Relaxed structures from a DFT study of an O vacancy near the interface of amorphous HfO2 on amorphous In3GaZn2O8

They can include metastable forms and reference structures, such as a clean host or a free molecule. Learned potentials proposed many of the starting structures, and made any amorphous part.

A reaction's end (Ga10H2Hf40In30O159Zn20, charge +2), relaxed in r2SCAN:
261
Lattice="11 0 0 0 11 0 0 0 26.6804" pbc="T T T"
O 4.294 5.758 0.348
In 1.697 9.269 0.254
O 5.025 0.028 0.524
Ga 0.808 4.111 0.71
O 3.437 8.274 0.746
In 9.586 1.861 0.911
O 10.483 5.419 0.912
Zn 4.966 1.885 1.083
O 0.375 7.8 1.125
O 6.94 5.34 1.42
Zn 6.874 7.436 1.434
O 7.382 9.653 1.474
O 8.827 7.358 1.64
In 9.582 9.408 1.782
O 0.507 2.66 1.87
O 0.658 10.221 1.901
In 1.802 0.983 1.978
O 1.89 5.026 2.038
In 4.826 9.516 1.957
In 3.621 6.523 2.128
Zn 7.159 0.454 2.182
In 8.814 5.282 2.304
O 9.182 0.429 2.437
O 3.491 2.171 2.447
Zn 5.829 4.131 2.371
Ga 0.688 6.463 2.385
O 6.33 2.287 2.512
O 9.046 3.222 2.744
O 5.349 7.616 2.782
O 3.089 10.437 2.922
Zn 2.969 3.815 3.311
O 2.063 7.324 3.315
O 4.548 5.013 3.487
O 5.752 10.727 3.526
O 10.493 5.859 3.66
In 1.528 9.255 3.68
Zn 4.209 0.862 3.815
Zn 7.645 2.44 3.946
In 10.896 3.529 3.871
O 10.246 9.114 3.915
O 0.627 1.367 4.092
O 7.89 5.623 4.26
In 9.911 0.2 4.432
In 9.197 7.386 4.629
In 5.769 6.559 4.66
O 7.965 0.706 4.918
O 1.82 3.785 4.921
O 7.25 8.095 4.886
In 6.611 9.956 5.29
O 3.452 1.337 5.504
O 7.069 3.102 5.706
O 9.839 3.667 5.659
O 3.842 6.894 5.682
O 1.869 9.276 5.737
In 1.485 1.746 5.938
Ga 8.098 4.655 5.874
In 2.648 5.263 6.238
O 4.714 9.735 6.327
O 10.681 0.214 6.408
O 6.316 5.509 6.392
O 9.881 7.924 6.533
Ga 3.356 8.456 6.516
Zn 0.186 9.274 6.681
Ga 4.201 0.418 6.91
In 7.641 1.406 6.934
Zn 5.519 3.58 6.896
O 7.501 10.325 7.169
O 5.567 1.532 7.409
O 3.82 4.186 7.525
O 8.826 5.325 7.478
O 1.044 5.553 7.473
In 10.594 4.029 7.67
O 0.971 2.268 7.905
H 1.569 10.58 7.855
H 3.026 0.353 7.972
Ga 9.173 7.07 7.958
O 9.079 2.347 8.081
Zn 6.391 6.069 8.191
O 2.921 8.099 8.281
O 0.945 10.11 8.434
In 10.357 0.648 8.487
O 6.351 4.027 8.813
O 7.577 7.56 8.788
Zn 1.524 6.764 8.953
In 7.122 9.71 9.085
O 10.449 7.013 9.311
Zn 5.473 1.273 9.425
Zn 2.1 2.057 9.464
In 4.332 4.447 9.578
O 9.339 9.938 9.571
O 4.968 10.344 9.644
O 7.354 0.937 9.663
In 8.062 3.378 9.736
In 2.825 9.669 9.699
O 10.11 4.213 9.792
O 4.026 2.411 9.883
O 5.331 6.383 9.861
O 2.653 5.694 10.253
Ga 10.45 8.701 10.418
O 10.502 1.188 10.478
O 1.301 8.242 10.623
O 2.346 0.441 10.661
Ga 9.84 5.86 10.782
In 7.075 7.061 11.018
O 6.767 9.112 11.142
O 1.688 2.949 11.204
O 8.053 5.234 11.153
In 3.877 7.097 11.228
In 8.638 0.524 11.261
O 9.209 7.622 11.42
In 10.627 3.013 11.619
Ga 5.256 10.104 11.613
O 8.498 2.655 11.7
O 3.636 9.08 11.659
Zn 0.839 0.373 11.862
In 3.633 1.901 11.942
O 4.103 4.091 12.051
In 2.061 4.774 12.131
O 5.492 0.89 12.226
O 10.906 5.21 12.172
O 10.807 9.711 12.156
O 5.515 6.732 12.583
In 1.386 8.357 12.795
Zn 8.074 4.162 12.9
O 10.822 1.495 13.13
O 2.643 6.607 13.119
O 8.13 10.697 13.052
In 9.18 8.797 13.22
Ga 5.048 5.063 13.274
O 2.6 0.934 13.503
O 5.275 9.845 13.666
O 6.427 4.018 13.797
O 1.253 3.896 13.946
O 10.775 7.47 13.865
Zn 5.92 8.034 14.047
O 7.765 7.668 14.099
Hf 6.39 0.442 14.254
Zn 3.429 10.351 14.346
O 9.229 4.532 14.396
Hf 10.991 5.552 14.392
Zn 9.794 0.697 14.683
Hf 1.202 1.989 14.701
O 2.289 8.75 14.66
O 4.332 5.29 14.976
O 5.182 1.915 15.09
O 0.499 10.912 15.35
O 8.096 0.427 15.41
Hf 3.161 6.993 15.376
Zn 8.296 6.691 15.615
O 10.463 2.398 15.658
O 4.914 7.977 15.69
Hf 5.821 3.883 15.789
O 1.507 5.897 15.822
O 2.469 2.365 16.221
O 10.01 5.928 16.241
O 5.865 10.761 16.179
O 3.119 10.712 16.274
O 7.483 2.789 16.368
Hf 9.267 3.831 16.439
O 6.926 5.453 16.384
Hf 1.37 9.726 16.685
Hf 4.341 1.191 16.866
O 7.649 7.945 17.055
Hf 5.825 8.942 17.232
Hf 7.796 0.914 17.341
O 4.655 3.402 17.347
O 2.509 7.829 17.27
O 10.805 8.281 17.364
O 0.145 4.108 17.585
Hf 0.655 6.409 17.659
O 9.49 10.687 17.662
Hf 2.027 3.316 17.911
O 9.251 2.094 18.226
O 8.627 4.654 18.201
O 5.949 1.277 18.322
Hf 9.053 8.808 18.341
Hf 7.072 6.021 18.361
O 5.309 7.396 18.442
O 4.492 9.921 18.524
O 7.233 10.032 18.532
O 1.296 10.671 18.464
O 3.364 1.875 18.674
O 2.189 5.185 18.712
O 0.902 2.139 19.122
Hf 10.491 0.572 19.23
Hf 10.049 3.692 19.436
O 5.978 4.815 19.354
Hf 3.608 8.162 19.39
Hf 5.234 3 19.453
O 10.678 5.881 19.493
O 8.34 7.195 19.495
O 1.492 7.728 19.733
O 10.015 9.49 19.998
Hf 2.503 0.677 20.098
Hf 5.905 10.718 20.051
O 6.825 2.436 20.506
Hf 1.524 5.788 20.639
O 4.514 1.048 20.736
O 9.822 1.951 20.693
O 8.709 4.513 20.732
O 3.62 6.586 20.66
O 2.716 9.712 20.741
O 5.08 9.052 20.917
O 0.634 0.189 21.003
O 0.484 4.001 21.03
O 4.277 3.697 21.142
Hf 9.283 6.361 21.149
Hf 0.7 9.079 21.194
O 7.336 10.682 21.394
O 2.291 1.933 21.716
O 0.094 6.991 21.877
Hf 7.474 3.494 21.991
Hf 0.31 2.151 22.074
O 8.012 7.624 22.095
Hf 4.384 5.499 22.22
O 6.395 5.212 22.389
O 2.246 5.644 22.537
Hf 3.897 9.142 22.6
Hf 4.136 2.159 22.657
Hf 8.197 9.535 22.668
O 1.953 8.569 22.827
O 10.211 9.412 22.799
O 4.174 0.04 23.123
O 8.833 5.387 23.088
O 6.174 2.37 23.257
O 8.88 2.62 23.27
O 4.796 7.377 23.286
O 4.02 4.06 23.627
O 0.592 0.682 23.723
O 0.426 3.264 23.8
Hf 7.226 6.602 23.803
Hf 1.333 6.873 23.821
O 7.254 8.661 24.268
O 8.595 10.927 24.265
Hf 9.71 4.206 24.521
O 3.2 1.851 24.569
Hf 7.503 1.71 24.673
Hf 10.493 10.264 24.687
O 6.107 0.197 24.928
O 10.903 5.922 24.9
O 3.709 9.205 24.872
O 5.723 5.797 25.012
O 2.778 6.308 25.055
O 0.557 8.511 25.242
Hf 4.1 0.127 25.265
Hf 1.158 1.911 25.26
O 8.034 3.51 25.496
O 8.367 6.29 25.512
Hf 3.847 4.33 25.596
Hf 4.453 7.389 25.602
Hf 7.258 9.891 26.064
O 10.814 0.592 26.197
O 10.58 3.151 26.172
O 9.267 9.157 26.227
O 2.153 3.528 26.283
Zn 6.762 4.707 26.29
Hf 10.01 7.128 26.337
O 5.269 3.181 26.398
O 2.35 0.329 26.513
O 6.006 8.306 26.559
O 7.882 0.971 26.655

A reaction's end (Ga10H2Hf40In30O159Zn20, charge +2), relaxed in r2SCAN:
261
Lattice="11 0 0 0 11 0 0 0 26.6804" pbc="T T T"
O 7.886 0.958 0.002
O 4.306 5.755 0.348
In 1.71 9.253 0.257
O 5.023 0.031 0.546
Ga 0.819 4.099 0.713
O 3.455 8.27 0.756
In 9.604 1.841 0.928
O 10.496 5.406 0.922
Zn 4.975 1.888 1.09
O 0.397 7.779 1.122
O 6.953 5.331 1.429
Zn 6.89 7.422 1.435
O 7.378 9.642 1.491
O 8.844 7.347 1.631
In 9.592 9.398 1.797
O 0.53 2.648 1.882
O 0.677 10.197 1.913
In 1.81 0.958 1.978
O 1.909 5.019 2.038
In 4.847 9.509 1.966
Zn 7.177 0.462 2.149
In 3.637 6.52 2.128
In 8.832 5.271 2.306
Zn 5.86 4.115 2.388
Ga 0.707 6.454 2.389
O 9.197 0.412 2.475
O 3.496 2.156 2.461
O 6.335 2.268 2.549
O 9.056 3.204 2.74
O 5.366 7.612 2.795
O 3.105 10.416 2.944
Zn 2.976 3.815 3.301
O 2.079 7.315 3.327
O 4.562 5.001 3.482
O 5.771 10.733 3.563
O 10.523 5.837 3.669
In 1.541 9.243 3.72
Zn 4.21 0.863 3.796
In 10.908 3.493 3.869
O 10.27 9.084 3.908
Zn 7.688 2.395 3.964
O 0.645 1.328 4.099
O 7.915 5.598 4.253
In 9.961 0.142 4.489
In 5.79 6.542 4.649
In 9.269 7.349 4.668
O 1.839 3.733 4.919
O 7.31 8.053 4.875
O 8.034 0.694 4.982
In 6.727 9.921 5.239
O 3.414 1.205 5.543
O 7.081 3.078 5.722
O 9.854 3.624 5.655
O 3.85 6.846 5.685
O 1.89 9.253 5.786
Ga 8.122 4.632 5.859
In 1.452 1.715 5.966
In 2.633 5.227 6.232
O 4.765 9.621 6.334
O 6.335 5.507 6.377
O 10.795 0.179 6.468
O 9.903 7.983 6.549
Ga 3.353 8.383 6.536
Ga 4.477 0.348 6.71
Zn 5.537 3.637 6.881
Zn 0.318 9.241 6.923
In 7.657 1.425 7.008
O 7.377 10.364 7.18
O 5.532 1.583 7.42
O 8.853 5.337 7.432
O 3.826 4.18 7.511
O 1.035 5.521 7.466
H 2.481 10.801 7.518
In 10.581 4.009 7.695
O 0.995 2.269 7.928
Ga 9.165 7.082 7.934
H 2.725 0.33 8.01
O 9.138 2.332 8.098
Zn 6.382 6.08 8.184
O 2.86 8.085 8.287
In 10.401 0.594 8.543
O 7.554 7.565 8.747
O 6.354 4.071 8.798
O 0.571 9.785 8.823
Zn 1.49 6.699 8.979
In 7.019 9.683 9.075
O 10.441 7.033 9.278
Zn 5.391 1.291 9.46
Zn 2.024 2.14 9.534
O 4.868 10.372 9.545
O 7.279 1.148 9.632
In 4.335 4.465 9.566
In 2.611 9.608 9.737
O 9.093 10.037 9.667
In 8.04 3.368 9.752
O 10.081 4.244 9.809
O 5.293 6.417 9.845
O 3.962 2.447 9.89
O 2.651 5.632 10.249
Ga 10.512 8.814 10.241
O 10.465 1.236 10.502
O 2.299 0.458 10.612
O 1.347 8.031 10.713
Ga 9.823 5.921 10.781
In 7.04 7.073 11.014
O 6.633 9.108 11.107
In 8.555 0.556 11.211
O 8.034 5.261 11.161
In 3.807 7.119 11.208
O 1.639 2.948 11.276
O 9.18 7.683 11.323
Ga 5.157 10.126 11.577
O 8.461 2.677 11.74
In 10.571 3.045 11.666
O 3.574 9.112 11.651
Zn 0.804 0.409 11.861
In 3.602 1.932 11.966
O 4.067 4.086 12.091
O 10.835 9.704 12.054
O 5.447 0.895 12.178
In 2.033 4.792 12.151
O 10.879 5.245 12.18
O 5.458 6.75 12.567
In 1.339 8.339 12.818
Zn 8.043 4.213 12.901
O 8.074 10.699 13.005
In 9.153 8.816 13.111
O 10.794 1.5 13.155
O 2.632 6.603 13.158
Ga 5.007 5.093 13.287
O 2.564 0.939 13.498
O 5.229 9.866 13.658
O 6.399 4.052 13.793
O 10.711 7.498 13.87
O 1.21 3.914 13.965
Zn 5.898 8.06 14.016
O 7.746 7.692 14.05
Hf 6.378 0.432 14.236
Zn 3.392 10.357 14.345
O 9.21 4.549 14.4
Hf 10.962 5.58 14.401
Zn 9.78 0.701 14.695
Hf 1.174 2.004 14.71
O 2.255 8.754 14.679
O 4.321 5.297 15.007
O 5.176 1.916 15.071
O 8.084 0.399 15.396
Hf 3.152 6.997 15.385
O 0.492 10.928 15.364
Zn 8.279 6.722 15.577
O 10.437 2.404 15.674
O 4.909 7.99 15.675
Hf 5.819 3.883 15.78
O 1.483 5.92 15.827
O 2.461 2.374 16.22
O 5.86 10.768 16.177
O 9.985 5.943 16.252
O 3.111 10.719 16.279
O 7.477 2.776 16.358
Hf 9.244 3.847 16.439
O 6.952 5.44 16.373
Hf 1.36 9.73 16.684
Hf 4.34 1.198 16.857
O 7.641 7.944 17.046
Hf 5.816 8.943 17.223
Hf 7.789 0.904 17.33
O 4.661 3.392 17.342
O 2.514 7.832 17.288
O 10.804 8.283 17.37
O 0.131 4.111 17.588
Hf 0.641 6.41 17.666
O 9.486 10.681 17.659
Hf 2.012 3.312 17.914
O 9.233 2.081 18.243
O 8.615 4.642 18.215
O 5.945 1.272 18.323
Hf 9.045 8.804 18.337
Hf 7.068 6.019 18.35
O 5.303 7.39 18.429
O 4.489 9.913 18.527
O 7.229 10.027 18.528
O 1.29 10.669 18.471
O 3.356 1.876 18.675
O 2.18 5.18 18.714
O 0.886 2.135 19.123
Hf 10.48 0.565 19.235
O 5.972 4.813 19.347
Hf 5.232 2.996 19.448
Hf 10.041 3.68 19.438
Hf 3.599 8.152 19.377
O 10.67 5.873 19.503
O 8.335 7.188 19.491
O 1.481 7.718 19.736
O 10.008 9.483 19.999
Hf 5.903 10.711 20.05
Hf 2.499 0.668 20.093
O 6.817 2.43 20.513
Hf 1.519 5.78 20.642
O 4.51 1.038 20.736
O 9.817 1.943 20.706
O 8.709 4.503 20.743
O 3.616 6.581 20.659
O 2.713 9.703 20.738
O 5.082 9.046 20.919
O 0.632 0.182 21.006
O 0.483 3.991 21.034
O 4.277 3.69 21.143
Hf 9.281 6.353 21.145
Hf 0.697 9.072 21.194
O 7.334 10.673 21.398
O 2.292 1.923 21.718
O 0.091 6.982 21.884
Hf 7.475 3.481 21.996
Hf 0.311 2.145 22.076
O 8.012 7.618 22.098
Hf 4.386 5.491 22.215
O 6.397 5.202 22.392
O 2.249 5.635 22.539
Hf 3.897 9.134 22.594
Hf 4.137 2.149 22.655
Hf 8.197 9.528 22.671
O 1.953 8.562 22.828
O 10.21 9.408 22.804
O 4.183 0.029 23.129
O 8.839 5.379 23.096
O 6.176 2.357 23.271
O 8.877 2.611 23.285
O 4.794 7.371 23.289
O 4.025 4.052 23.628
O 0.596 0.672 23.731
O 0.424 3.253 23.807
Hf 7.236 6.589 23.804
Hf 1.337 6.865 23.821
O 7.263 8.648 24.277
O 8.595 10.917 24.28
Hf 9.71 4.199 24.532
O 3.203 1.839 24.571
Hf 7.504 1.704 24.685
Hf 10.498 10.255 24.692
O 6.112 0.185 24.948
O 10.912 5.911 24.909
O 3.708 9.199 24.882
O 5.731 5.79 25.013
O 2.785 6.301 25.059
O 0.561 8.503 25.245
Hf 4.104 0.119 25.27
Hf 1.162 1.903 25.263
O 8.04 3.497 25.515
O 8.377 6.272 25.518
Hf 3.853 4.328 25.596
Hf 4.461 7.384 25.6
Hf 7.269 9.874 26.069
O 10.821 0.582 26.207
O 10.588 3.139 26.185
O 9.275 9.15 26.242
O 2.163 3.519 26.287
Zn 6.768 4.706 26.296
Hf 10.02 7.119 26.343
O 5.275 3.179 26.408
O 2.357 0.32 26.523
O 6.016 8.296 26.567

A reaction's end (Ga10H2Hf40In30O159Zn20, charge +2), relaxed in r2SCAN:
261
Lattice="11 0 0 0 11 0 0 0 26.6804" pbc="T T T"
O 4.292 5.738 0.339
In 1.7 9.243 0.258
O 5.031 10.997 0.525
Ga 0.804 4.078 0.724
O 3.445 8.25 0.739
In 9.589 1.823 0.937
O 10.483 5.389 0.92
Zn 4.981 1.85 1.1
O 0.385 7.765 1.121
O 6.947 5.307 1.425
Zn 6.875 7.4 1.427
O 7.381 9.633 1.477
O 8.828 7.33 1.619
In 9.575 9.387 1.793
O 0.512 2.619 1.88
O 0.656 10.192 1.897
In 1.807 0.946 1.991
O 1.891 4.988 2.049
In 4.826 9.487 1.963
In 3.623 6.487 2.127
Zn 7.168 0.415 2.223
In 8.82 5.254 2.318
Zn 5.851 4.084 2.378
Ga 0.688 6.429 2.39
O 9.182 0.401 2.479
O 3.5 2.127 2.461
O 6.349 2.243 2.537
O 9.051 3.191 2.758
O 5.354 7.585 2.778
O 3.085 10.393 2.933
Zn 2.971 3.776 3.321
O 2.068 7.297 3.302
O 4.556 4.969 3.468
O 5.754 10.69 3.546
O 10.489 5.838 3.67
In 1.506 9.219 3.685
Zn 4.203 0.819 3.836
In 10.901 3.465 3.894
O 10.236 9.076 3.899
Zn 7.672 2.383 3.98
O 0.615 1.314 4.117
O 7.876 5.588 4.265
In 9.923 0.128 4.502
In 5.778 6.512 4.645
In 9.215 7.356 4.661
O 1.822 3.718 4.928
O 7.256 8.053 4.908
O 7.989 0.663 4.982
In 6.61 9.916 5.307
O 3.446 1.263 5.526
O 3.834 6.796 5.642
O 7.047 3.048 5.737
O 9.802 3.628 5.653
O 1.857 9.191 5.731
Ga 8.069 4.614 5.874
In 1.482 1.626 5.987
In 2.639 5.184 6.251
O 4.713 9.652 6.33
O 6.276 5.454 6.393
Ga 3.355 8.369 6.448
O 10.788 0.16 6.47
O 9.893 7.945 6.54
Ga 4.156 0.318 6.942
Zn 5.484 3.536 6.895
Zn 0.31 9.219 6.88
In 7.608 1.38 7.009
O 7.438 10.307 7.201
O 5.494 1.488 7.429
O 8.798 5.31 7.465
O 1.02 5.469 7.461
O 3.783 4.099 7.575
In 10.551 3.977 7.662
H 2.899 0.143 7.9
O 0.979 2.266 7.935
Ga 9.149 7.064 7.928
O 9.11 2.292 8.102
Zn 6.382 6.065 8.177
O 2.889 7.949 8.194
In 10.435 0.586 8.541
O 6.336 4.018 8.823
O 7.55 7.558 8.767
O 0.578 9.738 8.78
Zn 1.481 6.637 8.956
In 7.061 9.717 9.106
O 10.435 7.009 9.265
Zn 5.408 1.311 9.43
Zn 2.073 2.304 9.494
In 2.637 9.524 9.514
In 4.363 4.447 9.595
O 7.283 1.075 9.664
In 8.054 3.357 9.738
O 9.141 10.032 9.695
O 4.83 10.402 9.66
O 10.096 4.226 9.8
O 5.309 6.404 9.858
O 3.991 2.408 10.078
O 2.672 5.612 10.243
Ga 10.553 8.797 10.218
O 2.199 0.392 10.417
O 10.534 1.215 10.514
H 3.135 0.54 10.602
O 1.38 7.995 10.652
Ga 9.832 5.915 10.766
In 7.071 7.094 10.994
O 6.655 9.129 11.122
In 8.611 0.55 11.222
O 8.046 5.268 11.153
In 3.814 7.149 11.178
O 1.694 2.93 11.308
O 9.219 7.688 11.324
In 10.601 3.045 11.632
O 3.523 9.153 11.617
Ga 5.162 10.129 11.598
O 8.485 2.675 11.724
Zn 0.866 0.444 11.931
O 10.917 9.716 12.038
O 4.11 4.226 12.133
In 2.025 4.824 12.136
O 5.519 0.918 12.238
O 10.886 5.24 12.171
In 3.843 2.169 12.252
O 5.487 6.846 12.557
In 1.406 8.352 12.769
Zn 8.063 4.211 12.889
O 8.144 10.704 13.031
O 2.674 6.619 13.138
In 9.22 8.818 13.104
O 10.79 1.532 13.162
Ga 5.057 5.232 13.33
O 2.566 0.948 13.393
O 5.233 9.885 13.644
O 6.398 4.09 13.769
O 10.772 7.504 13.845
O 1.239 3.931 13.966
Zn 5.952 8.112 14.029
O 7.792 7.726 14.058
Hf 6.412 0.433 14.246
Zn 3.395 10.379 14.333
O 9.222 4.56 14.392
Hf 10.979 5.593 14.398
Zn 9.782 0.689 14.68
Hf 1.156 2.025 14.715
O 2.273 8.775 14.664
O 5.16 1.931 15.01
O 4.347 5.342 15.035
O 0.51 10.944 15.338
O 8.104 0.393 15.418
Hf 3.159 7.037 15.395
Zn 8.301 6.745 15.58
O 10.446 2.417 15.673
O 4.927 8.024 15.667
Hf 5.838 3.898 15.767
O 1.498 5.939 15.822
O 2.471 2.392 16.199
O 9.999 5.958 16.243
O 5.859 10.793 16.169
O 7.48 2.776 16.331
O 3.112 10.749 16.257
Hf 9.243 3.866 16.434
O 6.979 5.444 16.358
Hf 1.367 9.745 16.679
Hf 4.348 1.218 16.847
O 7.645 7.953 17.047
Hf 5.822 8.96 17.228
Hf 7.801 0.915 17.342
O 4.682 3.387 17.315
O 2.523 7.862 17.276
O 10.812 8.297 17.361
O 0.135 4.123 17.573
Hf 0.65 6.421 17.666
O 9.498 10.691 17.659
Hf 2.012 3.323 17.902
O 9.237 2.096 18.234
O 8.621 4.655 18.203
O 5.95 1.281 18.317
Hf 7.077 6.034 18.342
Hf 9.055 8.814 18.336
O 5.31 7.404 18.422
O 4.493 9.927 18.52
O 7.237 10.042 18.522
O 1.3 10.684 18.457
O 3.361 1.886 18.66
O 2.189 5.186 18.702
O 0.891 2.147 19.109
Hf 10.489 0.574 19.235
O 5.971 4.822 19.317
Hf 5.238 3.006 19.447
Hf 10.049 3.69 19.435
Hf 3.609 8.164 19.39
O 10.676 5.878 19.491
O 8.343 7.196 19.486
O 1.49 7.723 19.724
O 10.017 9.491 19.992
Hf 2.506 0.68 20.091
Hf 5.904 10.72 20.05
O 6.823 2.443 20.503
Hf 1.525 5.784 20.64
O 4.512 1.046 20.728
O 9.824 1.95 20.696
O 8.705 4.507 20.725
O 3.622 6.583 20.655
O 2.714 9.712 20.733
O 5.079 9.05 20.909
O 0.638 0.188 20.998
O 0.484 3.998 21.027
O 4.28 3.696 21.135
Hf 9.283 6.353 21.147
Hf 0.701 9.076 21.194
O 7.337 10.671 21.391
O 2.292 1.932 21.712
O 0.096 6.982 21.871
Hf 7.483 3.487 21.999
Hf 0.31 2.147 22.083
O 8.013 7.612 22.092
Hf 4.384 5.493 22.223
O 6.396 5.2 22.386
O 2.247 5.636 22.533
Hf 3.898 9.133 22.601
Hf 4.138 2.153 22.658
Hf 8.199 9.523 22.666
O 1.956 8.558 22.82
O 10.214 9.401 22.792
O 4.173 0.033 23.12
O 8.837 5.367 23.082
O 6.179 2.355 23.253
O 8.89 2.605 23.271
O 4.801 7.367 23.279
O 4.023 4.049 23.625
O 0.592 0.671 23.724
O 0.428 3.254 23.808
Hf 7.231 6.586 23.806
Hf 1.332 6.862 23.825
O 7.261 8.645 24.267
O 8.6 10.91 24.26
Hf 9.708 4.196 24.534
O 3.203 1.842 24.571
Hf 7.51 1.691 24.673
Hf 10.496 10.247 24.691
O 6.11 0.184 24.929
O 10.907 5.907 24.904
O 3.718 9.192 24.865
O 5.726 5.781 25.008
O 2.781 6.294 25.047
O 0.562 8.497 25.239
Hf 4.102 0.114 25.267
Hf 1.156 1.893 25.268
O 8.023 3.495 25.487
O 8.375 6.258 25.505
Hf 3.843 4.307 25.599
Hf 4.456 7.372 25.602
Hf 7.258 9.876 26.07
O 10.819 0.567 26.201
O 10.571 3.122 26.181
O 9.268 9.139 26.227
O 2.147 3.513 26.285
Zn 6.753 4.685 26.293
Hf 10.009 7.109 26.346
O 5.26 3.161 26.419
O 2.355 0.309 26.514
O 6.016 8.28 26.555
O 7.894 0.949 26.651
